Relaxed structures from a DFT study of the reaction HBr* → Br* + H* on Mo(110) precovered with 6.2 Br per nm²

They can include metastable forms and reference structures, such as a clean host or a free molecule. Learned potentials proposed many of the starting structures, and made any amorphous part.

A slab (Br7Mo64), relaxed in rev-vdW-DF2 with the first 32 atoms held:
71
Lattice="10.9074 0 0 -3.6358 10.2836 0 0 0 22.5" pbc="T T F"
Mo 0 0 6
Mo 2.727 0 6
Mo 5.454 0 6
Mo 8.181 0 6
Mo -0.909 2.571 6
Mo 1.818 2.571 6
Mo 4.545 2.571 6
Mo 7.272 2.571 6
Mo -1.818 5.142 6
Mo 0.909 5.142 6
Mo 3.636 5.142 6
Mo 6.363 5.142 6
Mo -2.727 7.713 6
Mo 0 7.713 6
Mo 2.727 7.713 6
Mo 5.454 7.713 6
Mo 0.909 1.285 8.226
Mo 3.636 1.285 8.226
Mo 6.363 1.285 8.226
Mo 9.089 1.285 8.226
Mo 0 3.856 8.226
Mo 2.727 3.856 8.226
Mo 5.454 3.856 8.226
Mo 8.181 3.856 8.226
Mo -0.909 6.427 8.226
Mo 1.818 6.427 8.226
Mo 4.545 6.427 8.226
Mo 7.272 6.427 8.226
Mo -1.818 8.998 8.226
Mo 0.909 8.998 8.226
Mo 3.636 8.998 8.226
Mo 6.363 8.998 8.226
Mo 8.166 0.01 10.409
Mo 5.45 0.015 10.471
Mo -0.905 2.56 10.45
Mo 1.821 2.57 10.482
Mo 4.531 2.581 10.47
Mo 7.256 2.57 10.471
Mo 3.637 5.14 10.482
Mo 6.379 5.132 10.452
Mo 9.087 5.139 10.475
Mo 0.894 5.152 10.451
Mo 0.002 7.715 10.475
Mo 2.738 7.713 10.45
Mo 5.464 7.706 10.48
Mo 8.168 7.721 10.454
Mo -3.626 10.277 10.48
Mo -0.894 10.272 10.452
Mo -0.952 6.458 12.546
Mo 6.273 9.062 12.541
Mo 6.434 1.235 12.561
Mo 0.973 1.257 12.571
Mo 8.204 3.82 12.563
Mo 2.669 3.898 12.571
Mo 4.593 6.376 12.572
Mo 0.952 8.988 12.563
Mo 3.63 1.289 12.742
Mo 9.081 1.323 12.659
Mo -0.005 3.846 12.738
Mo 5.449 3.861 12.742
Mo 1.826 6.435 12.739
Mo 7.266 6.422 12.739
Mo -1.814 9.005 12.739
Mo 3.597 8.993 12.659
Br -0.3 1.961 14.774
Br 3.781 3.111 14.783
Br 7.145 4.597 14.803
Br 0.169 5.665 14.768
Br 3.505 7.342 14.774
Br 7.396 8.268 14.753
Br -0.134 9.728 14.802
